Relaxed crystal structures

Sc20Ti20BN30 (Cm), no spin, relaxed in r2SCAN:
{"group": "Cm", "cell": {"a": 10.468, "b": 15.66, "c": 10.604, "beta": 104.09}, "sites": [["Sc", "2a", 0.374, 0, 0.061], ["Sc", "4b", 0.3779, 0.2016, 0.0648], ["Sc", "4b", 0.3757, 0.3998, 0.0695], ["Sc", "2a", 0.3861, 0, 0.5751], ["Sc", "4b", 0.3798, 0.1988, 0.5661], ["Sc", "4b", 0.3828, 0.3998, 0.5719], ["Sc", "2a", 0.6244, 0, 0.4366], ["Sc", "4b", 0.6211, 0.201, 0.4328], ["Sc", "4b", 0.6189, 0.3978, 0.4295], ["Sc", "2a", 0.6166, 0, 0.9288], ["Sc", "4b", 0.6182, 0.1992, 0.9318], ["Sc", "4b", 0.6151, 0.3997, 0.9255], ["Ti", "2a", 0.1385, 0, 0.169], ["Ti", "4b", 0.1419, 0.1998, 0.1756], ["Ti", "4b", 0.1287, 0.407, 0.1817], ["Ti", "2a", 0.1422, 0, 0.6717], ["Ti", "4b", 0.1417, 0.2004, 0.6757], ["Ti", "4b", 0.1425, 0.3995, 0.6774], ["Ti", "2a", 0.8604, 0, 0.3248], ["Ti", "4b", 0.8565, 0.199, 0.322], ["Ti", "4b", 0.8716, 0.4048, 0.3156], ["Ti", "2a", 0.8565, 0, 0.8247], ["Ti", "4b", 0.8567, 0.2, 0.823], ["Ti", "4b", 0.8564, 0.3994, 0.821], ["N", "2a", -0.0045, 0, -0.003], ["N", "4b", -0.0021, 0.1998, -0.0005], ["N", "4b", -0.0043, 0.4, -0.0029], ["N", "2a", -0.0003, 0, 0.4987], ["N", "4b", -0.0002, 0.2008, 0.499], ["N", "4b", 0.0048, 0.3992, 0.5022], ["B", "2a", 0.2529, 0, 0.3655], ["N", "4b", 0.2515, 0.2014, 0.3669], ["N", "4b", 0.2509, 0.4, 0.372], ["N", "2a", 0.2441, 0, 0.8643], ["N", "4b", 0.2467, 0.2006, 0.8697], ["N", "4b", 0.2475, 0.4001, 0.8717], ["N", "2a", 0.7455, 0, 0.1303], ["N", "4b", 0.7476, 0.2004, 0.1301], ["N", "4b", 0.7473, 0.3991, 0.1242], ["N", "2a", 0.7535, 0, 0.6333], ["N", "4b", 0.7516, 0.2004, 0.6287], ["N", "4b", 0.7508, 0.3991, 0.6284], ["N", "2a", 0.5012, 0, 0.2479]]}
